Relaxed structures: GaAs/In0.3125Al0.25Ga0.4375As0.1875P0.8125 on GaAs(001)

Each layer is strained to the substrate's lattice, and an alloy is one quasirandom cell.

A superlattice of the two layers (Al6As29Ga33In9P19), relaxed in r2SCAN:
96
Lattice="7.9917 0 0 0 7.9917 0 0 0 33.7051" pbc="T T T"
Ga 3.993 0.001 0.701
Ga 4.003 3.998 0.71
Ga 7.98 4.038 0.805
Ga 7.99 7.953 0.792
As 5.97 0.012 2.154
As 2.019 4.023 2.154
As 5.968 3.986 2.171
As 2.019 7.967 2.154
Ga 2.005 1.999 3.537
Ga 5.985 1.995 3.571
Ga 2.015 5.994 3.58
Ga 5.976 5.998 3.557
As 0.007 1.997 4.955
As 3.987 1.997 4.969
As 4 5.995 4.987
As 7.986 5.995 4.958
Ga 0 0.001 6.369
Ga 3.994 0.004 6.377
Ga -0.001 3.995 6.368
Ga 3.995 3.992 6.376
As 1.998 0 7.778
As 5.992 0.002 7.777
As 1.998 3.996 7.778
As 5.992 3.993 7.777
Ga 2.001 1.997 9.183
Ga 5.989 1.997 9.184
Ga 2.002 5.994 9.182
Ga 5.989 5.994 9.182
As -0.001 1.996 10.572
As 3.995 1.997 10.602
As 0.001 5.995 10.573
As 3.993 5.994 10.602
Ga 3.996 0 12.017
Ga 7.99 0.001 11.973
Ga 0.002 3.994 11.965
Ga 3.993 3.995 12.014
As 1.97 0.007 13.401
As 1.968 3.988 13.401
As 6.023 3.999 13.386
As 6.02 7.987 13.403
Ga 1.947 1.995 14.825
Ga 6.039 2.005 14.792
Ga 1.947 5.995 14.791
Ga 6.044 5.984 14.809
As 4.012 2.005 16.109
As 3.984 5.977 16.089
As 7.965 2.008 16.306
As 0.014 5.978 16.301
In 3.993 4.002 17.734
In 4.038 7.976 17.696
Ga 7.95 7.984 17.716
Al 0.007 3.995 17.765
P 6.085 4.103 19.141
As 1.916 0.094 19.166
P 1.912 3.9 19.174
P 6.084 7.893 19.156
Al 2.016 2.037 20.616
In 5.994 2.009 20.554
In 1.983 5.961 20.639
Ga 6.033 5.989 20.563
P 3.928 2.017 22.029
P 4.135 5.984 21.991
P 7.868 5.981 22.034
As 0.084 2.016 22.08
Ga 7.926 7.932 23.349
Ga 4.064 7.977 23.31
Al 4.029 4.02 23.353
Al 7.964 4.06 23.398
P 1.996 4.114 24.625
As 1.995 7.885 24.635
P 6.001 0.006 24.721
P 6.001 3.99 24.716
Ga 6.025 2.005 26.042
Ga 6.01 5.985 26.039
In 1.953 2.041 26.083
Ga 1.971 5.952 26.082
P 3.996 5.972 27.289
P 4.114 2.009 27.378
P 7.983 5.973 27.448
P 7.858 2.008 27.545
In 4.054 7.954 28.808
Ga 7.927 7.961 28.804
In 4.029 4.023 28.861
Al 7.957 4.013 28.857
As 1.903 0.088 30.236
P 1.9 3.908 30.232
P 6.096 4.125 30.299
P 6.091 7.862 30.281
In 5.994 1.994 31.647
Al 2.004 2.045 31.672
In 1.97 5.955 31.714
Ga 6.042 5.996 31.73
P 3.908 2.007 33.083
P 4.095 5.991 33.095
As 0.091 2.006 33.166
P 7.906 5.99 33.181
